Crystal record: MgTi3C (Pm-3m)

This crystal was modelled from MgZr3N (Pm-3m; itself a constructed crystal) by replacing N by C, then replacing Zr by Ti.

Structure relaxed by r2SCAN in the program VASP. Also run on that structure: the hybrid HSE06 (VASP). Relaxed separately: PBEsol (GPAW) and the machine-learned potential PET-MAD-S 1.6.

Computing times, on virtual CPUs of a shared AMD EPYC server
Method | k-points | One run
r2SCAN (VASP) | 8×8×8 | not given
PBEsol (GPAW) | 8×8×8 | 75 s on 2 CPUs
MS-PBEl (VASP) | 8×8×8 | not given
HSE06 (VASP) | 8×8×8 | not given
PET-MAD-S 1.6 | n/a | under 1 s on 1 CPU
PBEsol+DMFT (w2dynamics) | 16×16×16 | not given
One run is the wall time to compute the 5-atom cell from scratch, at fixed geometry with those k-points, plus any analysis of its bands, orbitals and charges, which differs between methods. HSE06 (VASP) takes its exact exchange from every second k-point along each axis. DMFT's k-points and times are for primitive cells, which can have fewer atoms, and one run covers its bands and all the iterations of its loop.

The formation energy's elemental references include diamond-cubic C. Optical values are for the mean permittivity over polarisations, from direct transitions, broadened by 0.1 eV or more, and lack excitons, local fields and phonons. They have a k-mesh of their own (22×22×22), which can leave them a few per cent off. Free electrons have Gaussian fillings of 0.2 eV here, and an assumed damping of 0.1 eV. In tests on known metals, the reflectance of orange or red light was typically 5 points off, but up to 30 in coloured ones such as copper and gold. In tests on known crystals, the index and extinction at 193 nm were typically 0.1 off, and at times 0.6. HSE06 tends to make a metal's bands too wide and its moments too large, so a GGA is often nearer to measurement. The density of states is a broadened average over interpolated bands, and can be 20% or more from the value at the Fermi level itself.

data_MgTi3C
_symmetry_space_group_name_H-M 'Pm-3m'
_symmetry_Int_Tables_number 221
_cell_length_a 4.25
_cell_length_b 4.25
_cell_length_c 4.25
_cell_angle_alpha 90
_cell_angle_beta 90
_cell_angle_gamma 90
loop_
_atom_site_label
_atom_site_fract_x
_atom_site_fract_y
_atom_site_fract_z
C1 0.5 0.5 0.5
Mg1 0 0 0
Ti1 0 0.5 0.5

Property | Method and value
Formation energy (eV/atom) | r2SCAN gives −0.419, PBEsol gives −0.362, PET-MAD-S 1.6 gives −0.399
Volume per atom (Å³) | r2SCAN gives 15.35, PBEsol gives 15.00, PET-MAD-S 1.6 gives 15.33
Reflectance at 589 nm (%) | r2SCAN gives 57.0, PBEsol gives 51.2
Refractive index at 589 nm | r2SCAN gives 3.09, PBEsol gives 2.76
Extinction coefficient at 193 nm | r2SCAN gives 2.37, PBEsol gives 2.26
Bulk modulus (GPa) | PET-MAD-S 1.6 gives 158
Density of states at E_F (states/eV per atom) | r2SCAN gives 0.56, HSE06 gives 0.39, PBEsol gives 0.59
Highest phonon at Γ (cm⁻¹) | PBEsol gives 658, PET-MAD-S 1.6 gives 598

It has no band gap in r2SCAN, and the states at the Fermi level are mainly Ti d. It has none in HSE06 either. Dynamical mean-field theory (PBEsol+DMFT in w2dynamics; U = 3.7 eV and J = 0.57 eV on Ti d) describes the paramagnet at 600 K. Such results depend on U and J. The paramagnet is a Fermi liquid. It has a mass enhancement of 1.2 and no large unscreened d moment.

At 0 K, PBEsol finds no imaginary vibration at the zone centre.